Relaxed structures from a DFT study of the reaction Cl* + H* → HCl(g) (recombinative desorption) at neighbouring atoms of two dimers in one row (Ge-Cl and Ge-H) on otherwise clean Ge(001)-2×1, with one Sb atom as the first atom's partner in its dimer

They can include metastable forms and reference structures, such as a clean host or a free molecule. Learned potentials proposed many of the starting structures, and made any amorphous part.

A slab (ClGe111H33Sb, net moment 1 μB), relaxed in r2SCAN+rVV10 with the first 64 atoms held:
146
Lattice="16.001 0 0 0 16.001 0 0 0 25" pbc="T T F"
H 2 0.829 6
H 6 0.829 6
H 10.001 0.829 6
H 14.001 0.829 6
H 2 3.171 6
H 6 3.171 6
H 10.001 3.171 6
H 14.001 3.171 6
H 2 4.829 6
H 6 4.829 6
H 10.001 4.829 6
H 14.001 4.829 6
H 2 7.171 6
H 6 7.171 6
H 10.001 7.171 6
H 14.001 7.171 6
H 2 8.83 6
H 6 8.83 6
H 10.001 8.83 6
H 14.001 8.83 6
H 2 11.172 6
H 6 11.172 6
H 10.001 11.172 6
H 14.001 11.172 6
H 2 12.83 6
H 6 12.83 6
H 10.001 12.83 6
H 14.001 12.83 6
H 2 15.172 6
H 6 15.172 6
H 10.001 15.172 6
H 14.001 15.172 6
Ge 2 2 7
Ge 6 2 7
Ge 10.001 2 7
Ge 14.001 2 7
Ge 2 6 7
Ge 6 6 7
Ge 10.001 6 7
Ge 14.001 6 7
Ge 2 10.001 7
Ge 6 10.001 7
Ge 10.001 10.001 7
Ge 14.001 10.001 7
Ge 2 14.001 7
Ge 6 14.001 7
Ge 10.001 14.001 7
Ge 14.001 14.001 7
Ge 0 2 8.414
Ge 4 2 8.414
Ge 8.001 2 8.414
Ge 12.001 2 8.414
Ge 0 6 8.414
Ge 4 6 8.414
Ge 8.001 6 8.414
Ge 12.001 6 8.414
Ge 0 10.001 8.414
Ge 4 10.001 8.414
Ge 8.001 10.001 8.414
Ge 12.001 10.001 8.414
Ge 0 14.001 8.414
Ge 4 14.001 8.414
Ge 8.001 14.001 8.414
Ge 12.001 14.001 8.414
Ge 4.019 -0.001 9.828
Ge 7.942 0 9.825
Ge 12.013 0.003 9.823
Ge 15.944 0.001 9.82
Ge 4.056 3.998 9.82
Ge 7.986 3.998 9.822
Ge 12.058 3.999 9.826
Ge 15.981 4.001 9.828
Ge 4.014 8 9.826
Ge 7.953 8.002 9.822
Ge 12.025 8 9.82
Ge 15.943 8 9.823
Ge 4.059 12.002 9.822
Ge 7.982 12.002 9.823
Ge 12.049 12 9.825
Ge 15.986 12.001 9.826
Ge 1.971 0 11.144
Ge 9.974 0.002 11.15
Ge 2.028 4.002 11.146
Ge 10.025 4.007 11.149
Ge 1.97 8 11.149
Ge 9.989 8.006 11.14
Ge 2.03 12.002 11.147
Ge 10.02 12.003 11.152
Ge 13.975 0.008 11.318
Ge 6.025 3.988 11.318
Ge 14.023 4.006 11.336
Ge 5.982 8.002 11.32
Ge 13.979 7.99 11.329
Ge 6.024 12.01 11.327
Ge 14.019 11.995 11.324
Ge 5.977 15.994 11.336
Ge 2 2.001 12.532
Ge 10.001 2.005 12.541
Ge 2.001 6 12.54
Ge 10.032 6.01 12.513
Ge 2.001 10.001 12.538
Ge 9.99 10.002 12.517
Ge 2.001 14.003 12.536
Ge 9.954 14.005 12.527
Ge 5.998 1.998 12.795
Ge 14.005 1.999 12.791
Ge 5.978 5.993 12.764
Ge 13.987 5.999 12.809
Ge 5.985 10 12.777
Ge 14.011 9.996 12.785
Ge 6.014 14.001 12.807
Ge 14.019 14.005 12.767
Ge 8.082 1.84 14.142
Ge 0.09 1.87 14.129
Ge 3.909 2.127 14.129
Ge 11.92 2.135 14.133
Ge 3.913 5.867 14.138
Ge 11.873 5.906 14.113
Ge 8.093 5.983 14.053
Ge 0.083 6.129 14.131
Ge 0.088 9.865 14.134
Ge 8.099 10.029 14.061
Ge 11.892 9.991 14.062
Ge 3.912 10.13 14.135
Ge 3.917 13.869 14.128
Ge 11.918 13.97 14.07
Ge 0.088 14.131 14.131
Ge 8.111 14.094 14.132
Ge 10.967 0.039 14.93
Ge 9.056 3.926 14.941
Ge 0.987 4 14.917
Ge 3.019 7.999 14.924
Ge 0.984 11.998 14.915
Ge 3.014 15.996 14.916
Ge 8.772 8.001 15.283
Ge 8.712 12.033 15.324
Ge 11.228 11.991 15.346
Ge 0.622 0 15.745
Ge 3.379 3.995 15.75
Ge 11.438 4.017 15.729
Ge 0.624 7.994 15.75
Sb 11.446 7.979 15.746
Ge 3.375 12.003 15.746
Ge 8.585 15.97 15.748
H 8.193 11.984 16.769
Cl 7.784 7.981 17.245

A slab (ClGe111H33Sb, net moment 1 μB), relaxed in r2SCAN+rVV10 with the first 64 atoms held:
146
Lattice="16.001 0 0 0 16.001 0 0 0 25" pbc="T T F"
H 2 0.829 6
H 6 0.829 6
H 10.001 0.829 6
H 14.001 0.829 6
H 2 3.171 6
H 6 3.171 6
H 10.001 3.171 6
H 14.001 3.171 6
H 2 4.829 6
H 6 4.829 6
H 10.001 4.829 6
H 14.001 4.829 6
H 2 7.171 6
H 6 7.171 6
H 10.001 7.171 6
H 14.001 7.171 6
H 2 8.83 6
H 6 8.83 6
H 10.001 8.83 6
H 14.001 8.83 6
H 2 11.172 6
H 6 11.172 6
H 10.001 11.172 6
H 14.001 11.172 6
H 2 12.83 6
H 6 12.83 6
H 10.001 12.83 6
H 14.001 12.83 6
H 2 15.172 6
H 6 15.172 6
H 10.001 15.172 6
H 14.001 15.172 6
Ge 2 2 7
Ge 6 2 7
Ge 10.001 2 7
Ge 14.001 2 7
Ge 2 6 7
Ge 6 6 7
Ge 10.001 6 7
Ge 14.001 6 7
Ge 2 10.001 7
Ge 6 10.001 7
Ge 10.001 10.001 7
Ge 14.001 10.001 7
Ge 2 14.001 7
Ge 6 14.001 7
Ge 10.001 14.001 7
Ge 14.001 14.001 7
Ge 0 2 8.414
Ge 4 2 8.414
Ge 8.001 2 8.414
Ge 12.001 2 8.414
Ge 0 6 8.414
Ge 4 6 8.414
Ge 8.001 6 8.414
Ge 12.001 6 8.414
Ge 0 10.001 8.414
Ge 4 10.001 8.414
Ge 8.001 10.001 8.414
Ge 12.001 10.001 8.414
Ge 0 14.001 8.414
Ge 4 14.001 8.414
Ge 8.001 14.001 8.414
Ge 12.001 14.001 8.414
Ge 4.06 0.002 9.821
Ge 7.989 0.003 9.824
Ge 12.059 0 9.827
Ge 15.985 0 9.827
Ge 4.017 4 9.827
Ge 7.942 3.999 9.826
Ge 12.015 3.997 9.821
Ge 15.944 3.999 9.821
Ge 4.058 7.999 9.823
Ge 7.976 8 9.816
Ge 12.05 8.001 9.824
Ge 15.986 8.001 9.826
Ge 4.014 12.001 9.825
Ge 7.954 12.001 9.825
Ge 12.022 12.002 9.821
Ge 15.941 12.001 9.824
Ge 2.031 0 11.144
Ge 1.971 4.001 11.147
Ge 9.977 4.002 11.146
Ge 2.03 8.001 11.149
Ge 10.012 8.004 11.136
Ge 1.97 12 11.148
Ge 9.99 11.997 11.149
Ge 10.029 -0.001 11.155
Ge 6.027 0.009 11.321
Ge 5.975 4.003 11.334
Ge 13.974 3.993 11.321
Ge 6.024 7.992 11.327
Ge 14.021 8.003 11.322
Ge 5.98 12 11.321
Ge 13.975 12.006 11.33
Ge 14.027 15.996 11.334
Ge 2.002 2 12.534
Ge 10.002 2.004 12.546
Ge 2.002 6.001 12.539
Ge 9.957 6.006 12.506
Ge 2.002 10 12.541
Ge 9.989 9.996 12.512
Ge 2.001 14.002 12.535
Ge 10.028 13.996 12.528
Ge 5.999 2.001 12.794
Ge 14.007 1.999 12.79
Ge 6.007 5.998 12.803
Ge 14.02 5.996 12.772
Ge 5.986 10 12.777
Ge 14.009 9.999 12.785
Ge 5.984 14.007 12.772
Ge 13.991 14.002 12.805
Ge 11.894 6.024 14.039
Ge 3.912 1.873 14.131
Ge 11.927 1.853 14.139
Ge 0.09 2.127 14.13
Ge 8.082 2.151 14.143
Ge 0.089 5.869 14.136
Ge 8.116 5.871 14.109
Ge 3.917 6.134 14.136
Ge 3.915 9.868 14.139
Ge 8.102 10.026 14.058
Ge 11.887 9.995 14.059
Ge 0.086 10.128 14.134
Ge 0.086 13.869 14.127
Ge 8.087 13.982 14.078
Ge 3.911 14.133 14.132
Ge 11.893 14.101 14.126
Ge 9.042 0.054 14.934
Ge 10.969 3.944 14.929
Ge 3.015 4.004 14.919
Ge 0.989 8 14.92
Ge 3.017 12 14.918
Ge 0.988 15.996 14.916
Ge 8.704 7.969 15.254
Ge 8.795 11.999 15.339
Ge 11.303 12.028 15.316
Ge 3.379 0.004 15.747
Ge 0.623 3.995 15.748
Ge 0.624 12.002 15.745
Ge 11.424 15.981 15.736
Ge 8.588 4.021 15.756
Ge 3.382 7.999 15.758
Sb 11.386 7.993 15.754
H 8.214 12.009 16.76
Cl 7.763 8.019 17.242

A slab (Ge111H32Sb, net moment 1 μB), relaxed in r2SCAN+rVV10 with the first 64 atoms held:
144
Lattice="16.001 0 0 0 16.001 0 0 0 25" pbc="T T F"
H 2 0.829 6
H 6 0.829 6
H 10.001 0.829 6
H 14.001 0.829 6
H 2 3.171 6
H 6 3.171 6
H 10.001 3.171 6
H 14.001 3.171 6
H 2 4.829 6
H 6 4.829 6
H 10.001 4.829 6
H 14.001 4.829 6
H 2 7.171 6
H 6 7.171 6
H 10.001 7.171 6
H 14.001 7.171 6
H 2 8.83 6
H 6 8.83 6
H 10.001 8.83 6
H 14.001 8.83 6
H 2 11.172 6
H 6 11.172 6
H 10.001 11.172 6
H 14.001 11.172 6
H 2 12.83 6
H 6 12.83 6
H 10.001 12.83 6
H 14.001 12.83 6
H 2 15.172 6
H 6 15.172 6
H 10.001 15.172 6
H 14.001 15.172 6
Ge 2 2 7
Ge 6 2 7
Ge 10.001 2 7
Ge 14.001 2 7
Ge 2 6 7
Ge 6 6 7
Ge 10.001 6 7
Ge 14.001 6 7
Ge 2 10.001 7
Ge 6 10.001 7
Ge 10.001 10.001 7
Ge 14.001 10.001 7
Ge 2 14.001 7
Ge 6 14.001 7
Ge 10.001 14.001 7
Ge 14.001 14.001 7
Ge 0 2 8.414
Ge 4 2 8.414
Ge 8.001 2 8.414
Ge 12.001 2 8.414
Ge 0 6 8.414
Ge 4 6 8.414
Ge 8.001 6 8.414
Ge 12.001 6 8.414
Ge 0 10.001 8.414
Ge 4 10.001 8.414
Ge 8.001 10.001 8.414
Ge 12.001 10.001 8.414
Ge 0 14.001 8.414
Ge 4 14.001 8.414
Ge 8.001 14.001 8.414
Ge 12.001 14.001 8.414
Ge 4.069 0 9.824
Ge 7.995 0.004 9.827
Ge 12.056 0 9.831
Ge 15.988 -0.001 9.827
Ge 4.015 3.999 9.821
Ge 7.938 3.999 9.82
Ge 12.018 4.001 9.82
Ge 15.945 3.998 9.819
Ge 4.059 8 9.821
Ge 7.976 8.001 9.815
Ge 12.053 8.001 9.824
Ge 15.986 8.001 9.824
Ge 4.016 12.002 9.825
Ge 7.946 12.001 9.828
Ge 12.01 11.998 9.831
Ge 15.938 12.002 9.823
Ge 2.038 -0.002 11.143
Ge 1.972 3.998 11.143
Ge 9.972 3.994 11.137
Ge 2.03 8.003 11.146
Ge 10.011 8.02 11.137
Ge 1.969 12.003 11.143
Ge 9.969 12.011 11.168
Ge 10.029 15.994 11.167
Ge 5.972 3.99 11.324
Ge 13.979 3.987 11.319
Ge 6.027 8.004 11.324
Ge 14.024 8.007 11.325
Ge 5.975 12.011 11.326
Ge 13.975 12.009 11.33
Ge 6.037 15.996 11.328
Ge 14.03 15.987 11.332
Ge 2.007 2 12.533
Ge 10.002 2.013 12.544
Ge 2.004 6 12.529
Ge 9.985 6.013 12.491
Ge 2.007 10.003 12.534
Ge 10.013 9.996 12.543
Ge 2.009 14.001 12.536
Ge 10.035 14.001 12.566
Ge 6.01 1.995 12.791
Ge 14.015 1.991 12.785
Ge 5.991 5.995 12.773
Ge 14.04 5.994 12.764
Ge 6.007 10.006 12.78
Ge 14.021 10.005 12.787
Ge 6.03 14.005 12.8
Ge 13.99 13.997 12.811
Ge 11.917 5.993 14.028
Ge 11.938 1.821 14.13
Ge 3.923 1.867 14.127
Ge 0.097 2.119 14.127
Ge 8.094 2.114 14.14
Ge 8.088 5.825 14.093
Ge 0.101 5.865 14.137
Ge 3.915 6.128 14.125
Ge 3.924 9.879 14.123
Ge 0.098 10.135 14.134
Ge 11.914 10.067 14.079
Ge 8.091 10.209 14.125
Ge 0.09 13.863 14.126
Ge 3.931 14.132 14.122
Ge 11.906 14.065 14.146
Ge 8.114 13.855 14.151
Ge 11.002 3.912 14.924
Ge 3.02 3.994 14.912
Ge 0.996 8.002 14.912
Ge 8.81 8.015 14.862
Ge 3.027 12.008 14.918
Ge 0.995 15.988 14.912
Ge 9.021 15.986 14.9
Ge 11.173 12.039 15.33
Ge 0.63 3.988 15.746
Ge 3.389 8.004 15.736
Sb 11.363 7.995 15.693
Ge 0.635 12.004 15.749
Ge 3.386 15.997 15.739
Ge 11.398 15.963 15.721
Ge 8.614 3.991 15.754
Ge 8.637 12.014 15.81

A slab (Ge111H32Sb, net moment 1 μB), relaxed in r2SCAN+rVV10 with the first 64 atoms held:
144
Lattice="16.001 0 0 0 16.001 0 0 0 25" pbc="T T F"
H 2 0.829 6
H 6 0.829 6
H 10.001 0.829 6
H 14.001 0.829 6
H 2 3.171 6
H 6 3.171 6
H 10.001 3.171 6
H 14.001 3.171 6
H 2 4.829 6
H 6 4.829 6
H 10.001 4.829 6
H 14.001 4.829 6
H 2 7.171 6
H 6 7.171 6
H 10.001 7.171 6
H 14.001 7.171 6
H 2 8.83 6
H 6 8.83 6
H 10.001 8.83 6
H 14.001 8.83 6
H 2 11.172 6
H 6 11.172 6
H 10.001 11.172 6
H 14.001 11.172 6
H 2 12.83 6
H 6 12.83 6
H 10.001 12.83 6
H 14.001 12.83 6
H 2 15.172 6
H 6 15.172 6
H 10.001 15.172 6
H 14.001 15.172 6
Ge 2 2 7
Ge 6 2 7
Ge 10.001 2 7
Ge 14.001 2 7
Ge 2 6 7
Ge 6 6 7
Ge 10.001 6 7
Ge 14.001 6 7
Ge 2 10.001 7
Ge 6 10.001 7
Ge 10.001 10.001 7
Ge 14.001 10.001 7
Ge 2 14.001 7
Ge 6 14.001 7
Ge 10.001 14.001 7
Ge 14.001 14.001 7
Ge 0 2 8.414
Ge 4 2 8.414
Ge 8.001 2 8.414
Ge 12.001 2 8.414
Ge 0 6 8.414
Ge 4 6 8.414
Ge 8.001 6 8.414
Ge 12.001 6 8.414
Ge 0 10.001 8.414
Ge 4 10.001 8.414
Ge 8.001 10.001 8.414
Ge 12.001 10.001 8.414
Ge 0 14.001 8.414
Ge 4 14.001 8.414
Ge 8.001 14.001 8.414
Ge 12.001 14.001 8.414
Ge 4.065 0 9.823
Ge 7.99 0 9.825
Ge 12.066 0 9.823
Ge 15.989 0 9.826
Ge 4.016 4 9.825
Ge 7.943 4 9.827
Ge 12.012 3.998 9.822
Ge 15.941 3.999 9.822
Ge 4.064 8 9.826
Ge 7.975 8.001 9.819
Ge 12.051 8 9.823
Ge 15.987 8.001 9.825
Ge 4.016 12 9.825
Ge 7.943 12.002 9.827
Ge 12.013 12.002 9.822
Ge 15.941 12.002 9.822
Ge 2.034 0.001 11.144
Ge 10.037 0.001 11.145
Ge 1.969 4 11.145
Ge 2.031 8.001 11.146
Ge 10.014 8.001 11.137
Ge 1.969 12.001 11.144
Ge 9.976 4.003 11.153
Ge 9.976 11.997 11.152
Ge 6.031 0 11.329
Ge 14.031 0 11.33
Ge 5.974 4.003 11.331
Ge 13.971 3.994 11.322
Ge 6.027 8.001 11.337
Ge 14.022 8.001 11.32
Ge 5.974 11.999 11.331
Ge 13.971 12.008 11.322
Ge 2 2.001 12.535
Ge 9.998 1.999 12.538
Ge 1.998 6 12.535
Ge 9.955 6.013 12.52
Ge 1.998 10.002 12.537
Ge 9.956 9.989 12.522
Ge 2 14.001 12.532
Ge 9.998 14.003 12.535
Ge 5.997 2 12.788
Ge 14 1.999 12.792
Ge 6.007 5.998 12.8
Ge 14.016 5.998 12.776
Ge 6.007 10.004 12.799
Ge 14.015 10.004 12.775
Ge 5.997 14.001 12.789
Ge 14 14.002 12.794
Ge 11.916 1.848 14.135
Ge 3.913 1.872 14.129
Ge 0.086 2.128 14.129
Ge 8.081 2.123 14.129
Ge 0.087 5.867 14.134
Ge 8.104 5.898 14.12
Ge 11.893 6.029 14.054
Ge 3.914 6.131 14.127
Ge 3.915 9.872 14.128
Ge 11.894 9.972 14.056
Ge 0.086 10.13 14.135
Ge 8.103 10.102 14.121
Ge 0.088 13.87 14.128
Ge 8.083 13.877 14.127
Ge 3.911 14.131 14.128
Ge 11.913 14.153 14.133
Ge 0.987 -0.001 14.915
Ge 8.984 -0.001 14.923
Ge 10.962 3.943 14.916
Ge 3.013 4.002 14.916
Ge 0.984 7.999 14.918
Ge 3.013 12 14.915
Ge 10.961 12.058 14.916
Ge 8.641 8 15.294
Ge 3.377 0.001 15.743
Ge 0.621 3.995 15.747
Ge 8.587 4.007 15.724
Ge 3.376 8.001 15.742
Ge 0.622 12.003 15.746
Ge 8.586 11.993 15.724
Ge 11.378 0 15.757
Sb 11.33 8 15.76

A slab (Ge111H32Sb, net moment 1 μB), relaxed in r2SCAN+rVV10 with the first 64 atoms held:
144
Lattice="16.001 0 0 0 16.001 0 0 0 25" pbc="T T F"
H 2 0.829 6
H 6 0.829 6
H 10.001 0.829 6
H 14.001 0.829 6
H 2 3.171 6
H 6 3.171 6
H 10.001 3.171 6
H 14.001 3.171 6
H 2 4.829 6
H 6 4.829 6
H 10.001 4.829 6
H 14.001 4.829 6
H 2 7.171 6
H 6 7.171 6
H 10.001 7.171 6
H 14.001 7.171 6
H 2 8.83 6
H 6 8.83 6
H 10.001 8.83 6
H 14.001 8.83 6
H 2 11.172 6
H 6 11.172 6
H 10.001 11.172 6
H 14.001 11.172 6
H 2 12.83 6
H 6 12.83 6
H 10.001 12.83 6
H 14.001 12.83 6
H 2 15.172 6
H 6 15.172 6
H 10.001 15.172 6
H 14.001 15.172 6
Ge 2 2 7
Ge 6 2 7
Ge 10.001 2 7
Ge 14.001 2 7
Ge 2 6 7
Ge 6 6 7
Ge 10.001 6 7
Ge 14.001 6 7
Ge 2 10.001 7
Ge 6 10.001 7
Ge 10.001 10.001 7
Ge 14.001 10.001 7
Ge 2 14.001 7
Ge 6 14.001 7
Ge 10.001 14.001 7
Ge 14.001 14.001 7
Ge 0 2 8.414
Ge 4 2 8.414
Ge 8.001 2 8.414
Ge 12.001 2 8.414
Ge 0 6 8.414
Ge 4 6 8.414
Ge 8.001 6 8.414
Ge 12.001 6 8.414
Ge 0 10.001 8.414
Ge 4 10.001 8.414
Ge 8.001 10.001 8.414
Ge 12.001 10.001 8.414
Ge 0 14.001 8.414
Ge 4 14.001 8.414
Ge 8.001 14.001 8.414
Ge 12.001 14.001 8.414
Ge 4.013 0 9.825
Ge 7.937 0 9.822
Ge 12.015 0 9.825
Ge 15.937 0 9.822
Ge 4.06 4 9.82
Ge 7.991 3.999 9.822
Ge 12.059 4.001 9.827
Ge 15.983 4.001 9.826
Ge 4.011 8 9.825
Ge 7.949 8.001 9.82
Ge 12.022 8 9.824
Ge 15.933 8.001 9.825
Ge 4.06 12.001 9.82
Ge 7.991 12.002 9.823
Ge 12.059 12 9.827
Ge 15.983 12.001 9.825
Ge 1.967 -0.001 11.143
Ge 9.967 0 11.143
Ge 2.031 4 11.141
Ge 1.965 8 11.145
Ge 9.977 8 11.143
Ge 2.031 12.001 11.142
Ge 10.026 4.008 11.154
Ge 10.027 11.993 11.155
Ge 5.973 0 11.329
Ge 13.973 0 11.329
Ge 6.032 3.991 11.319
Ge 14.027 4.005 11.333
Ge 5.98 8 11.316
Ge 13.973 8 11.341
Ge 6.031 12.009 11.319
Ge 14.028 11.996 11.333
Ge 2.004 2 12.53
Ge 10.004 1.999 12.532
Ge 2.002 5.998 12.534
Ge 10.042 6.013 12.531
Ge 2.002 10.002 12.532
Ge 10.042 9.986 12.53
Ge 2.004 14.001 12.533
Ge 10.003 14.002 12.534
Ge 6.004 2 12.791
Ge 14.006 1.999 12.789
Ge 5.987 5.998 12.768
Ge 13.991 5.996 12.804
Ge 5.986 10.002 12.769
Ge 13.992 10.004 12.805
Ge 6.004 14.001 12.789
Ge 14.007 14.001 12.787
Ge 0.093 1.872 14.127
Ge 8.091 1.851 14.13
Ge 3.917 2.131 14.125
Ge 11.919 2.124 14.124
Ge 3.916 5.871 14.128
Ge 11.891 5.91 14.12
Ge 8.092 6.03 14.078
Ge 0.086 6.129 14.126
Ge 0.088 9.872 14.127
Ge 8.091 9.969 14.077
Ge 3.915 10.134 14.128
Ge 11.892 10.089 14.119
Ge 3.919 13.874 14.126
Ge 11.921 13.88 14.125
Ge 0.091 14.129 14.128
Ge 8.089 14.149 14.131
Ge 3.018 0.002 14.912
Ge 11.017 0.001 14.914
Ge 9.044 3.948 14.917
Ge 0.996 4.002 14.912
Ge 3.019 8.002 14.913
Ge 0.996 11.999 14.912
Ge 9.043 12.052 14.915
Ge 8.796 8 15.388
Ge 0.63 0 15.74
Ge 3.388 3.999 15.743
Ge 11.419 4.01 15.715
Ge 0.629 8 15.738
Sb 11.497 8 15.732
Ge 3.388 12.005 15.743
Ge 11.419 11.991 15.71
Ge 8.626 0 15.751
